Relaxed structures from a DFT study of an adlayer of SiH3 on Co/Si-terminated CoSi2(110)

They can include metastable forms and reference structures, such as a clean host or a free molecule. Learned potentials proposed many of the starting structures, and made any amorphous part.

A slab (Co30H21Si67), relaxed in rev-vdW-DF2 with the first 54 atoms held:
118
Lattice="11.3475 0 0 -3.7825 10.6985 0 0 0 25" pbc="T T F"
Co 0 0 6
Si 6.935 0.446 6
Si 9.456 1.337 6
Co 5.043 1.783 6
Si 0.63 2.229 6
Si 3.152 3.12 6
Co -1.261 3.566 6
Si 5.674 4.012 6
Si 8.195 4.904 6
Co 3.783 5.349 6
Si -0.63 5.795 6
Si 1.891 6.687 6
Co -2.522 7.132 6
Si 4.413 7.578 6
Si 6.935 8.47 6
Co 2.522 8.915 6
Si -1.891 9.361 6
Si 0.63 10.253 6
Si 1.261 0.446 7.891
Co 8.195 0.892 7.891
Si 3.783 1.337 7.891
Si 6.304 2.229 7.891
Co 1.891 2.675 7.891
Si 8.826 3.12 7.891
Si 0 4.012 7.891
Co 6.935 4.458 7.891
Si 2.522 4.904 7.891
Si 5.043 5.795 7.891
Co 0.63 6.241 7.891
Si 7.565 6.687 7.891
Si -1.261 7.578 7.891
Co 5.674 8.024 7.891
Si 1.261 8.47 7.891
Si 3.782 9.361 7.891
Co -0.63 9.807 7.891
Si 6.304 10.253 7.891
Co 0 0 9.783
Si 6.935 0.446 9.783
Si 9.456 1.337 9.783
Co 5.043 1.783 9.783
Si 0.63 2.229 9.783
Si 3.152 3.12 9.783
Co -1.261 3.566 9.783
Si 5.674 4.012 9.783
Si 8.195 4.904 9.783
Co 3.783 5.349 9.783
Si -0.63 5.795 9.783
Si 1.891 6.687 9.783
Co -2.522 7.132 9.783
Si 4.413 7.578 9.783
Si 6.935 8.47 9.783
Co 2.522 8.915 9.783
Si -1.891 9.361 9.783
Si 0.63 10.253 9.783
Co 0.633 6.228 11.64
Si 3.788 9.366 11.649
Si 1.248 0.46 11.669
Co 8.208 0.9 11.673
Si 3.824 1.322 11.702
Si 6.278 2.226 11.689
Co 1.895 2.685 11.655
Si 8.851 3.135 11.73
Si -0.031 3.994 11.686
Co 6.938 4.464 11.687
Si 2.558 4.915 11.7
Si 5.011 5.794 11.683
Si 7.632 6.671 11.73
Si -1.265 7.566 11.689
Co 5.714 8.018 11.677
Si 1.296 8.461 11.655
Co -0.608 9.811 11.652
Si 6.358 10.238 11.713
Si -1.885 9.422 13.447
Si 6.897 0.431 13.493
Si 9.432 1.297 13.53
Si 0.617 2.268 13.491
Si 3.088 3.108 13.536
Si 5.614 4.027 13.467
Si -0.538 5.782 13.534
Si 1.861 6.762 13.484
Si 4.407 7.6 13.482
Si 8.126 4.962 13.623
Si 6.926 8.418 13.566
Co 2.574 8.919 13.582
Si 0.634 10.158 13.57
Co 0.047 0.058 13.661
Co 5.028 1.83 13.671
Co -1.271 3.628 13.682
Co 3.756 5.423 13.685
Co -2.459 7.215 13.677
H 0.155 0.345 15.224
H 5.082 2.095 15.239
H -1.252 3.925 15.242
H 3.777 5.728 15.252
H -2.611 7.39 15.265
Si -0.969 7.068 15.448
Si 4.04 0.756 15.473
Si 9.244 2.474 15.51
Si 2.772 4.37 15.486
Si 6.788 9.657 15.529
Si 6.953 5.182 15.788
H 6.243 6.494 15.818
H 2.679 1.168 15.927
H -0.274 8.306 15.891
Si 2.956 8.839 15.872
H 1.446 4.809 16.01
H 7.918 2.778 16.115
H 5.521 10.112 16.157
H 4.079 7.926 16.305
H 6.042 4.145 16.376
H 3.295 10.146 16.533
H 4.785 0.203 16.642
H 10.15 1.919 16.564
H 3.568 3.756 16.595
H -1.078 6.122 16.602
H 1.77 8.309 16.628
H 7.683 9.042 16.56
H 8.128 5.254 16.718

A slab (Co30H21Si67), relaxed in rev-vdW-DF2 with the first 54 atoms held:
118
Lattice="11.3475 0 0 -3.7825 10.6985 0 0 0 25" pbc="T T F"
Co 0 0 6
Si 6.935 0.446 6
Si 9.456 1.337 6
Co 5.043 1.783 6
Si 0.63 2.229 6
Si 3.152 3.12 6
Co -1.261 3.566 6
Si 5.674 4.012 6
Si 8.195 4.904 6
Co 3.783 5.349 6
Si -0.63 5.795 6
Si 1.891 6.687 6
Co -2.522 7.132 6
Si 4.413 7.578 6
Si 6.935 8.47 6
Co 2.522 8.915 6
Si -1.891 9.361 6
Si 0.63 10.253 6
Si 1.261 0.446 7.891
Co 8.195 0.892 7.891
Si 3.783 1.337 7.891
Si 6.304 2.229 7.891
Co 1.891 2.675 7.891
Si 8.826 3.12 7.891
Si 0 4.012 7.891
Co 6.935 4.458 7.891
Si 2.522 4.904 7.891
Si 5.043 5.795 7.891
Co 0.63 6.241 7.891
Si 7.565 6.687 7.891
Si -1.261 7.578 7.891
Co 5.674 8.024 7.891
Si 1.261 8.47 7.891
Si 3.782 9.361 7.891
Co -0.63 9.807 7.891
Si 6.304 10.253 7.891
Co 0 0 9.783
Si 6.935 0.446 9.783
Si 9.456 1.337 9.783
Co 5.043 1.783 9.783
Si 0.63 2.229 9.783
Si 3.152 3.12 9.783
Co -1.261 3.566 9.783
Si 5.674 4.012 9.783
Si 8.195 4.904 9.783
Co 3.783 5.349 9.783
Si -0.63 5.795 9.783
Si 1.891 6.687 9.783
Co -2.522 7.132 9.783
Si 4.413 7.578 9.783
Si 6.935 8.47 9.783
Co 2.522 8.915 9.783
Si -1.891 9.361 9.783
Si 0.63 10.253 9.783
Co 1.892 2.684 11.646
Co 0.637 6.222 11.626
Co -0.62 9.813 11.626
Si 1.248 0.461 11.655
Co 8.206 0.893 11.665
Si 3.815 1.329 11.686
Si 6.279 2.227 11.683
Si 8.851 3.125 11.726
Si -0.034 3.994 11.674
Co 6.938 4.462 11.686
Si 2.558 4.906 11.686
Si 5.013 5.798 11.688
Si 7.627 6.683 11.732
Si -1.265 7.56 11.68
Si 1.284 8.463 11.652
Si 3.757 9.344 11.704
Si 6.367 10.249 11.713
Co 5.7 8.033 11.755
Si 1.863 6.725 13.447
Si -1.875 9.409 13.434
Si 6.898 0.466 13.463
Si 9.425 1.268 13.548
Si 0.619 2.288 13.477
Si 3.081 3.088 13.528
Si 5.608 4.019 13.453
Si -0.535 5.766 13.515
Si 0.561 10.206 13.524
Si 8.127 4.958 13.618
Si 4.466 7.577 13.616
Si 6.96 8.448 13.614
Co 2.451 8.947 13.63
Co 0.077 0.082 13.652
Co 5.021 1.823 13.67
Co -1.273 3.615 13.675
Co 3.745 5.394 13.674
Co -2.438 7.201 13.678
H 2.024 9.034 15.145
H 0.32 0.493 15.162
H 5.09 2.09 15.245
H -1.234 3.938 15.224
H 3.793 5.652 15.239
H -2.559 7.345 15.27
Si -0.919 7.032 15.439
Si 4.095 0.732 15.49
Si 9.267 2.478 15.511
Si 2.756 4.33 15.476
Si 3.6 8.587 15.569
Si 7.15 9.711 15.602
Si 6.969 5.172 15.787
H 6.248 6.48 15.827
H -0.194 8.252 15.897
H 1.439 4.789 16.005
H 2.782 1.149 16.062
H 7.945 2.777 16.13
H 6.063 4.13 16.378
H -3.115 9.114 16.446
H 4.093 9.752 16.351
H 3.251 7.483 16.522
H 6.057 10.155 16.504
H 4.92 0.085 16.561
H 10.188 1.95 16.566
H 3.547 3.717 16.589
H -1.034 6.082 16.59
H 8.138 5.259 16.722

A slab (Co30H21Si67), relaxed in rev-vdW-DF2 with the first 54 atoms held:
118
Lattice="11.3475 0 0 -3.7825 10.6985 0 0 0 25" pbc="T T F"
Co 0 0 6
Si 6.935 0.446 6
Si 9.456 1.337 6
Co 5.043 1.783 6
Si 0.63 2.229 6
Si 3.152 3.12 6
Co -1.261 3.566 6
Si 5.674 4.012 6
Si 8.195 4.904 6
Co 3.783 5.349 6
Si -0.63 5.795 6
Si 1.891 6.687 6
Co -2.522 7.132 6
Si 4.413 7.578 6
Si 6.935 8.47 6
Co 2.522 8.915 6
Si -1.891 9.361 6
Si 0.63 10.253 6
Si 1.261 0.446 7.891
Co 8.195 0.892 7.891
Si 3.783 1.337 7.891
Si 6.304 2.229 7.891
Co 1.891 2.675 7.891
Si 8.826 3.12 7.891
Si 0 4.012 7.891
Co 6.935 4.458 7.891
Si 2.522 4.904 7.891
Si 5.043 5.795 7.891
Co 0.63 6.241 7.891
Si 7.565 6.687 7.891
Si -1.261 7.578 7.891
Co 5.674 8.024 7.891
Si 1.261 8.47 7.891
Si 3.782 9.361 7.891
Co -0.63 9.807 7.891
Si 6.304 10.253 7.891
Co 0 0 9.783
Si 6.935 0.446 9.783
Si 9.456 1.337 9.783
Co 5.043 1.783 9.783
Si 0.63 2.229 9.783
Si 3.152 3.12 9.783
Co -1.261 3.566 9.783
Si 5.674 4.012 9.783
Si 8.195 4.904 9.783
Co 3.783 5.349 9.783
Si -0.63 5.795 9.783
Si 1.891 6.687 9.783
Co -2.522 7.132 9.783
Si 4.413 7.578 9.783
Si 6.935 8.47 9.783
Co 2.522 8.915 9.783
Si -1.891 9.361 9.783
Si 0.63 10.253 9.783
Co 1.894 2.688 11.643
Co 0.636 6.218 11.624
Co -0.609 9.801 11.623
Si 1.261 0.457 11.651
Co 8.194 0.89 11.718
Si 3.81 1.322 11.682
Si 6.271 2.237 11.686
Si 8.841 3.129 11.716
Si -0.038 3.99 11.668
Co 6.927 4.47 11.691
Si 2.561 4.909 11.69
Si 5.008 5.799 11.691
Si 7.629 6.685 11.742
Si -1.264 7.56 11.675
Co 5.715 8.038 11.701
Si 1.291 8.453 11.656
Si 3.747 9.365 11.701
Si 6.371 10.245 11.718
Si -1.868 9.404 13.431
Si 0.614 2.295 13.466
Si 3.076 3.108 13.526
Si 5.596 4.014 13.463
Si -0.554 5.767 13.499
Si 1.826 6.688 13.475
Si 4.419 7.559 13.467
Si 0.606 10.178 13.512
Co 0.087 0.08 13.642
Si 6.922 0.497 13.567
Si 9.455 1.272 13.555
Si 8.115 4.96 13.623
Si 6.925 8.437 13.647
Co 2.494 8.835 13.648
Co 4.99 1.815 13.66
Co -1.282 3.623 13.667
Co 3.742 5.412 13.707
Co -2.44 7.203 13.676
H 0.373 0.525 15.124
H 5.013 2.021 15.249
H -1.231 3.958 15.219
H 2.303 8.61 15.227
H 3.761 5.69 15.286
H -2.563 7.327 15.268
Si 3.881 0.748 15.405
Si -0.921 7.03 15.431
Si 9.332 2.487 15.532
Si 2.747 4.341 15.489
Si 3.442 9.824 15.479
Si 7.241 9.726 15.612
H 2.51 1.197 15.772
Si 6.973 5.164 15.798
H 6.251 6.47 15.85
H -0.19 8.245 15.894
H 1.429 4.79 16.026
H 4.656 9.15 15.998
H 8.017 2.756 16.18
H 6.069 4.114 16.376
H -2.977 9.121 16.388
H 4.493 0.167 16.635
H 10.288 1.986 16.567
H 3.533 3.696 16.59
H -1.026 6.07 16.574
H 6.254 10.228 16.605
H 2.781 10.491 16.638
H 8.146 5.24 16.731

A slab (Co30H21Si67), relaxed in rev-vdW-DF2 with the first 54 atoms held:
118
Lattice="11.3475 0 0 -3.7825 10.6985 0 0 0 25" pbc="T T F"
Co 0 0 6
Si 6.935 0.446 6
Si 9.456 1.337 6
Co 5.043 1.783 6
Si 0.63 2.229 6
Si 3.152 3.12 6
Co -1.261 3.566 6
Si 5.674 4.012 6
Si 8.195 4.904 6
Co 3.783 5.349 6
Si -0.63 5.795 6
Si 1.891 6.687 6
Co -2.522 7.132 6
Si 4.413 7.578 6
Si 6.935 8.47 6
Co 2.522 8.915 6
Si -1.891 9.361 6
Si 0.63 10.253 6
Si 1.261 0.446 7.891
Co 8.195 0.892 7.891
Si 3.783 1.337 7.891
Si 6.304 2.229 7.891
Co 1.891 2.675 7.891
Si 8.826 3.12 7.891
Si 0 4.012 7.891
Co 6.935 4.458 7.891
Si 2.522 4.904 7.891
Si 5.043 5.795 7.891
Co 0.63 6.241 7.891
Si 7.565 6.687 7.891
Si -1.261 7.578 7.891
Co 5.674 8.024 7.891
Si 1.261 8.47 7.891
Si 3.782 9.361 7.891
Co -0.63 9.807 7.891
Si 6.304 10.253 7.891
Co 0 0 9.783
Si 6.935 0.446 9.783
Si 9.456 1.337 9.783
Co 5.043 1.783 9.783
Si 0.63 2.229 9.783
Si 3.152 3.12 9.783
Co -1.261 3.566 9.783
Si 5.674 4.012 9.783
Si 8.195 4.904 9.783
Co 3.783 5.349 9.783
Si -0.63 5.795 9.783
Si 1.891 6.687 9.783
Co -2.522 7.132 9.783
Si 4.413 7.578 9.783
Si 6.935 8.47 9.783
Co 2.522 8.915 9.783
Si -1.891 9.361 9.783
Si 0.63 10.253 9.783
Co 8.209 0.883 11.583
Co 5.671 8.04 11.643
Si 1.234 0.44 11.68
Si 3.847 1.324 11.728
Si 6.298 2.227 11.689
Co 1.907 2.667 11.746
Si 8.857 3.104 11.666
Si -0.017 3.993 11.707
Co 6.943 4.468 11.671
Si 2.574 4.889 11.701
Si 5.024 5.823 11.651
Co 0.642 6.244 11.662
Si 7.596 6.683 11.675
Si -1.285 7.565 11.681
Si 1.298 8.483 11.728
Si 3.744 9.365 11.693
Co -0.618 9.803 11.694
Si 6.341 10.258 11.696
Si -1.951 9.353 13.439
Si 7.055 0.444 13.508
Si 9.406 1.336 13.476
Si 5.7 4.088 13.509
Si 8.167 4.858 13.52
Si -0.64 5.811 13.478
Si 1.878 6.667 13.513
Si 4.409 7.628 13.487
Si 6.865 8.419 13.523
Si 0.681 2.212 13.635
Si 3.205 3.076 13.56
Co 10.043 3.588 13.639
Co 3.836 5.426 13.63
Si 0.565 10.296 13.625
Co 11.33 0.012 13.661
Co 5.161 1.78 13.689
Co 8.812 7.165 13.672
Co 2.53 8.998 13.696
H 9.553 3.727 15.123
H 0.055 0.23 15.23
H 3.994 5.675 15.2
H -2.445 7.454 15.25
H 5.19 1.6 15.308
H 2.548 9.293 15.265
Si 6.285 2.838 15.43
Si 2.911 4.397 15.465
Si 7.939 6.092 15.51
Si 1.71 7.835 15.508
Si 6.547 9.65 15.472
Si -0.347 3.006 15.633
H 7.645 2.347 15.793
Si -0.528 10.534 15.811
H 2.529 1.141 15.859
H 1.625 4.963 15.93
H 5.236 10.116 16.007
H 6.623 6.482 16.092
H 0.392 8.119 16.139
H 10.478 1.815 16.372
H -1.432 9.493 16.408
H 2.628 7.261 16.542
H 5.706 3.484 16.646
H 3.609 3.805 16.643
H 8.78 5.444 16.569
H 7.344 9.033 16.58
H 0.077 3.993 16.666
H 0.666 10.631 16.721

A slab (Co30H24Si68), relaxed in rev-vdW-DF2 with the first 54 atoms held:
122
Lattice="11.3475 0 0 -3.7825 10.6985 0 0 0 25" pbc="T T F"
Co 0 0 6
Si 6.935 0.446 6
Si 9.456 1.337 6
Co 5.043 1.783 6
Si 0.63 2.229 6
Si 3.152 3.12 6
Co -1.261 3.566 6
Si 5.674 4.012 6
Si 8.195 4.904 6
Co 3.783 5.349 6
Si -0.63 5.795 6
Si 1.891 6.687 6
Co -2.522 7.132 6
Si 4.413 7.578 6
Si 6.935 8.47 6
Co 2.522 8.915 6
Si -1.891 9.361 6
Si 0.63 10.253 6
Si 1.261 0.446 7.891
Co 8.195 0.892 7.891
Si 3.783 1.337 7.891
Si 6.304 2.229 7.891
Co 1.891 2.675 7.891
Si 8.826 3.12 7.891
Si 0 4.012 7.891
Co 6.935 4.458 7.891
Si 2.522 4.904 7.891
Si 5.043 5.795 7.891
Co 0.63 6.241 7.891
Si 7.565 6.687 7.891
Si -1.261 7.578 7.891
Co 5.674 8.024 7.891
Si 1.261 8.47 7.891
Si 3.782 9.361 7.891
Co -0.63 9.807 7.891
Si 6.304 10.253 7.891
Co 0 0 9.783
Si 6.935 0.446 9.783
Si 9.456 1.337 9.783
Co 5.043 1.783 9.783
Si 0.63 2.229 9.783
Si 3.152 3.12 9.783
Co -1.261 3.566 9.783
Si 5.674 4.012 9.783
Si 8.195 4.904 9.783
Co 3.783 5.349 9.783
Si -0.63 5.795 9.783
Si 1.891 6.687 9.783
Co -2.522 7.132 9.783
Si 4.413 7.578 9.783
Si 6.935 8.47 9.783
Co 2.522 8.915 9.783
Si -1.891 9.361 9.783
Si 0.63 10.253 9.783
Co 0.651 6.247 11.635
Si 3.782 9.35 11.645
Co -0.64 9.816 11.633
Si 1.226 0.436 11.673
Co 8.22 0.908 11.652
Si 3.818 1.344 11.69
Si 6.272 2.239 11.695
Co 1.901 2.662 11.66
Si 8.87 3.163 11.714
Si 0.007 3.997 11.651
Co 6.957 4.472 11.745
Si 2.539 4.905 11.708
Si 5.005 5.78 11.701
Si 7.613 6.709 11.729
Si -1.273 7.584 11.68
Co 5.675 8.007 11.694
Si 1.274 8.492 11.651
Si 6.329 10.242 11.727
Si 6.944 0.385 13.419
Si -0.586 5.753 13.422
Si 9.407 1.355 13.533
Si 0.646 2.145 13.462
Si 4.315 7.544 13.474
Si -1.842 9.411 13.511
Si 0.618 10.198 13.481
Si 3.121 3.003 13.575
Co -1.149 3.529 13.645
Si 5.674 4.031 13.561
Si 8.201 4.91 13.632
Si 1.806 6.765 13.558
Si 6.915 8.356 13.614
Co 2.52 8.949 13.589
Co 5.065 1.675 13.659
Co 3.754 5.268 13.668
Co -2.415 7.107 13.659
Co 7.582 10.625 13.67
H -0.679 3.315 15.134
H 5.018 1.391 15.235
H 3.93 5.058 15.23
H -3.568 10.409 15.234
H -2.433 6.947 15.253
Si 6.079 2.684 15.444
Si 2.291 5.51 15.443
Si -1.338 8.189 15.435
Si 9.964 0.234 15.481
Si 9.277 4.169 15.633
Si 2.289 2.06 15.749
H 2.646 0.613 15.818
H 7.404 2.122 15.794
H 1.396 4.383 15.822
H 6.487 5.96 15.784
Si 6.197 7.426 15.775
H -0.027 7.632 15.867
Si 2.376 9.448 15.866
H 5.363 9.808 16
H -1.496 5.356 16.338
H 3.153 10.665 16.298
H 0.948 2.246 16.398
H 4.83 7.61 16.357
H 0.995 9.799 16.363
H 10.248 1.182 16.601
H 3.234 2.825 16.631
H -2.007 8.856 16.594
H 8.783 3.248 16.691
H 5.456 3.288 16.662
H 2.53 6.327 16.664
H 7.141 8.104 16.723
H 2.858 8.379 16.795

A slab (Co30H24Si68), relaxed in rev-vdW-DF2 with the first 54 atoms held:
122
Lattice="11.3475 0 0 -3.7825 10.6985 0 0 0 25" pbc="T T F"
Co 0 0 6
Si 6.935 0.446 6
Si 9.456 1.337 6
Co 5.043 1.783 6
Si 0.63 2.229 6
Si 3.152 3.12 6
Co -1.261 3.566 6
Si 5.674 4.012 6
Si 8.195 4.904 6
Co 3.783 5.349 6
Si -0.63 5.795 6
Si 1.891 6.687 6
Co -2.522 7.132 6
Si 4.413 7.578 6
Si 6.935 8.47 6
Co 2.522 8.915 6
Si -1.891 9.361 6
Si 0.63 10.253 6
Si 1.261 0.446 7.891
Co 8.195 0.892 7.891
Si 3.783 1.337 7.891
Si 6.304 2.229 7.891
Co 1.891 2.675 7.891
Si 8.826 3.12 7.891
Si 0 4.012 7.891
Co 6.935 4.458 7.891
Si 2.522 4.904 7.891
Si 5.043 5.795 7.891
Co 0.63 6.241 7.891
Si 7.565 6.687 7.891
Si -1.261 7.578 7.891
Co 5.674 8.024 7.891
Si 1.261 8.47 7.891
Si 3.782 9.361 7.891
Co -0.63 9.807 7.891
Si 6.304 10.253 7.891
Co 0 0 9.783
Si 6.935 0.446 9.783
Si 9.456 1.337 9.783
Co 5.043 1.783 9.783
Si 0.63 2.229 9.783
Si 3.152 3.12 9.783
Co -1.261 3.566 9.783
Si 5.674 4.012 9.783
Si 8.195 4.904 9.783
Co 3.783 5.349 9.783
Si -0.63 5.795 9.783
Si 1.891 6.687 9.783
Co -2.522 7.132 9.783
Si 4.413 7.578 9.783
Si 6.935 8.47 9.783
Co 2.522 8.915 9.783
Si -1.891 9.361 9.783
Si 0.63 10.253 9.783
Co 8.225 0.897 11.649
Si 0.004 3.997 11.646
Co 6.925 4.476 11.65
Co 0.661 6.246 11.649
Si 3.786 9.347 11.647
Co -0.64 9.825 11.65
Si 1.215 0.442 11.699
Si 3.833 1.353 11.722
Si 6.289 2.239 11.692
Co 1.899 2.656 11.692
Si 8.843 3.146 11.666
Si 2.545 4.895 11.723
Si 4.997 5.791 11.699
Si 7.615 6.702 11.722
Si -1.275 7.588 11.692
Co 5.681 8.005 11.692
Si 1.278 8.496 11.666
Si 6.327 10.244 11.723
Si 6.991 0.379 13.448
Si -0.574 5.727 13.447
Si 0.556 2.196 13.491
Si 5.723 4.051 13.541
Si 8.214 4.874 13.485
Si 4.338 7.545 13.49
Si -1.842 9.399 13.54
Si 0.649 10.223 13.486
Si 9.393 1.403 13.571
Si 3.14 2.982 13.611
Co -1.246 3.596 13.595
Si 1.828 6.753 13.57
Si 6.922 8.33 13.611
Co 2.536 8.945 13.595
Co 5.149 1.705 13.675
Co 3.785 5.263 13.664
Co -2.416 7.053 13.674
Co 7.567 10.612 13.665
H 3.975 5.058 15.229
H -3.591 10.406 15.228
H 5.165 1.453 15.262
H -2.399 6.801 15.261
Si 6.208 2.769 15.444
Si -1.355 8.116 15.443
Si 9.908 0.144 15.454
Si 2.345 5.497 15.454
H 2.746 0.57 15.777
Si 2.412 2.024 15.772
H 7.568 2.306 15.823
H 1.51 4.329 15.839
H 6.536 5.918 15.776
Si 6.199 7.372 15.772
H 0.005 7.652 15.819
H 5.289 9.675 15.836
Si -1.379 4.111 15.873
Si 2.409 9.46 15.874
H 6.92 0.017 16.285
H -0.638 5.358 16.286
H 1.049 2.176 16.372
H 8.584 4.413 16.385
H 4.836 7.518 16.373
H 1.023 9.746 16.39
H 5.535 3.391 16.624
H -2.027 8.738 16.624
H 10.132 0.975 16.67
H 3.344 2.744 16.701
H 2.568 6.332 16.667
H 7.129 8.094 16.701
H -0.84 3.058 16.791
H 2.964 8.415 16.79

A slab (Co30H24Si68), relaxed in rev-vdW-DF2 with the first 54 atoms held:
122
Lattice="11.3475 0 0 -3.7825 10.6985 0 0 0 25" pbc="T T F"
Co 0 0 6
Si 6.935 0.446 6
Si 9.456 1.337 6
Co 5.043 1.783 6
Si 0.63 2.229 6
Si 3.152 3.12 6
Co -1.261 3.566 6
Si 5.674 4.012 6
Si 8.195 4.904 6
Co 3.783 5.349 6
Si -0.63 5.795 6
Si 1.891 6.687 6
Co -2.522 7.132 6
Si 4.413 7.578 6
Si 6.935 8.47 6
Co 2.522 8.915 6
Si -1.891 9.361 6
Si 0.63 10.253 6
Si 1.261 0.446 7.891
Co 8.195 0.892 7.891
Si 3.783 1.337 7.891
Si 6.304 2.229 7.891
Co 1.891 2.675 7.891
Si 8.826 3.12 7.891
Si 0 4.012 7.891
Co 6.935 4.458 7.891
Si 2.522 4.904 7.891
Si 5.043 5.795 7.891
Co 0.63 6.241 7.891
Si 7.565 6.687 7.891
Si -1.261 7.578 7.891
Co 5.674 8.024 7.891
Si 1.261 8.47 7.891
Si 3.782 9.361 7.891
Co -0.63 9.807 7.891
Si 6.304 10.253 7.891
Co 0 0 9.783
Si 6.935 0.446 9.783
Si 9.456 1.337 9.783
Co 5.043 1.783 9.783
Si 0.63 2.229 9.783
Si 3.152 3.12 9.783
Co -1.261 3.566 9.783
Si 5.674 4.012 9.783
Si 8.195 4.904 9.783
Co 3.783 5.349 9.783
Si -0.63 5.795 9.783
Si 1.891 6.687 9.783
Co -2.522 7.132 9.783
Si 4.413 7.578 9.783
Si 6.935 8.47 9.783
Co 2.522 8.915 9.783
Si -1.891 9.361 9.783
Si 0.63 10.253 9.783
Co 8.18 0.843 11.591
Si 8.823 3.081 11.644
Si 5.021 5.839 11.65
Co 5.639 8.072 11.643
Si 1.245 0.443 11.667
Si 3.848 1.319 11.727
Si 6.297 2.236 11.678
Co 1.906 2.668 11.745
Si -0.026 3.999 11.726
Co 6.931 4.478 11.663
Si 2.574 4.882 11.685
Co 0.639 6.245 11.702
Si 7.565 6.701 11.658
Si -1.293 7.561 11.705
Si 1.277 8.499 11.69
Si 3.712 9.349 11.717
Co -0.603 9.8 11.705
Si 6.346 10.272 11.686
Si 1.99 6.742 13.367
Si -1.96 9.368 13.431
Si 7.028 0.422 13.52
Si 9.382 1.321 13.468
Si 3.235 3.089 13.533
Si 5.687 4.104 13.501
Si 8.154 4.882 13.513
Si -0.696 5.803 13.537
Si 4.447 7.638 13.53
Si 6.826 8.454 13.533
Co -0.006 0.037 13.634
Si 0.643 2.242 13.603
Co 9.977 3.55 13.597
Co 3.831 5.467 13.631
Co 8.727 7.2 13.629
Co 5.176 1.78 13.668
Si 0.575 10.293 13.665
Co 2.51 8.922 13.88
H -0.039 6.053 14.898
H 9.514 3.746 15.081
H 0.175 0.292 15.18
H 3.892 5.712 15.205
H -2.458 7.489 15.207
H 5.186 1.59 15.277
Si 6.238 2.871 15.426
Si 2.839 4.383 15.403
Si 7.915 6.141 15.493
Si 6.61 9.768 15.453
Si -0.396 3.015 15.603
Si 1.408 7.96 15.635
H 2.455 1.286 15.729
H 1.483 4.864 15.71
H 7.607 2.433 15.822
Si -0.663 10.649 15.775
Si 3.289 9.496 15.9
H -0.027 8.174 15.966
H 5.36 10.412 15.969
H 6.612 6.524 16.112
H 10.455 1.815 16.351
H 1.923 6.792 16.417
H -1.627 9.684 16.406
H 8.789 5.51 16.537
H 6.919 0.112 16.597
H 5.592 3.481 16.627
H -0.03 4.028 16.636
H 7.308 9.138 16.619
H 3.451 3.879 16.667
H 4.168 8.594 16.709
H 4.258 0.063 16.75
H 1.96 8.957 16.837

A slab (Co30H24Si68), relaxed in rev-vdW-DF2 with the first 54 atoms held:
122
Lattice="11.3475 0 0 -3.7825 10.6985 0 0 0 25" pbc="T T F"
Co 0 0 6
Si 6.935 0.446 6
Si 9.456 1.337 6
Co 5.043 1.783 6
Si 0.63 2.229 6
Si 3.152 3.12 6
Co -1.261 3.566 6
Si 5.674 4.012 6
Si 8.195 4.904 6
Co 3.783 5.349 6
Si -0.63 5.795 6
Si 1.891 6.687 6
Co -2.522 7.132 6
Si 4.413 7.578 6
Si 6.935 8.47 6
Co 2.522 8.915 6
Si -1.891 9.361 6
Si 0.63 10.253 6
Si 1.261 0.446 7.891
Co 8.195 0.892 7.891
Si 3.783 1.337 7.891
Si 6.304 2.229 7.891
Co 1.891 2.675 7.891
Si 8.826 3.12 7.891
Si 0 4.012 7.891
Co 6.935 4.458 7.891
Si 2.522 4.904 7.891
Si 5.043 5.795 7.891
Co 0.63 6.241 7.891
Si 7.565 6.687 7.891
Si -1.261 7.578 7.891
Co 5.674 8.024 7.891
Si 1.261 8.47 7.891
Si 3.782 9.361 7.891
Co -0.63 9.807 7.891
Si 6.304 10.253 7.891
Co 0 0 9.783
Si 6.935 0.446 9.783
Si 9.456 1.337 9.783
Co 5.043 1.783 9.783
Si 0.63 2.229 9.783
Si 3.152 3.12 9.783
Co -1.261 3.566 9.783
Si 5.674 4.012 9.783
Si 8.195 4.904 9.783
Co 3.783 5.349 9.783
Si -0.63 5.795 9.783
Si 1.891 6.687 9.783
Co -2.522 7.132 9.783
Si 4.413 7.578 9.783
Si 6.935 8.47 9.783
Co 2.522 8.915 9.783
Si -1.891 9.361 9.783
Si 0.63 10.253 9.783
Co 8.22 0.882 11.625
Co 6.941 4.475 11.631
Si 3.777 9.344 11.641
Co -0.628 9.841 11.649
Si 1.221 0.441 11.682
Si 3.839 1.372 11.724
Si 6.298 2.239 11.679
Co 1.896 2.667 11.687
Si 8.844 3.139 11.673
Si -0.03 4 11.702
Si 2.557 4.904 11.72
Si 5.013 5.794 11.673
Co 0.636 6.225 11.731
Si 7.608 6.707 11.708
Si -1.276 7.599 11.694
Co 5.678 8.009 11.678
Si 1.278 8.479 11.669
Si 6.332 10.233 11.712
Si 6.996 0.383 13.45
Si 9.379 1.317 13.51
Si 0.593 2.154 13.45
Si 5.752 4.056 13.515
Si 8.2 4.908 13.469
Si 4.352 7.561 13.475
Si -1.849 9.415 13.509
Si 0.673 10.245 13.466
Si 3.156 3.008 13.604
Co 10.066 3.478 13.649
Co 3.84 5.28 13.64
Si -0.58 5.756 13.6
Si 1.854 6.755 13.606
Co -2.458 7.109 13.643
Si 6.898 8.362 13.604
Co 2.54 8.951 13.6
Co 5.173 1.727 13.678
Co 7.56 10.627 13.671
H 9.824 3.064 15.154
H 4.148 5.102 15.182
H 8.861 6.964 15.247
H -3.579 10.445 15.244
H 5.201 1.483 15.268
Si 6.234 2.81 15.435
Si -1.408 8.217 15.449
Si 9.947 0.227 15.479
Si 2.544 5.56 15.493
Si -0.946 4.569 15.637
H 2.703 0.56 15.71
Si 2.446 2.029 15.749
H 6.497 5.962 15.79
Si 6.182 7.421 15.774
H 7.602 2.397 15.851
H -0.098 7.669 15.899
Si 2.391 9.493 15.87
H 1.826 4.365 15.987
H 5.371 9.799 16.033
H 6.912 0.047 16.275
H 9.218 5.172 16.323
H 1.091 2.229 16.364
H 4.831 7.605 16.389
H 1.001 9.806 16.364
H 10.177 1.239 16.558
H 5.541 3.45 16.595
H -2.095 8.882 16.598
H 3.415 2.654 16.705
H 0.009 4.156 16.699
H 2.815 6.432 16.668
H 7.133 8.123 16.696
H 2.915 8.465 16.821
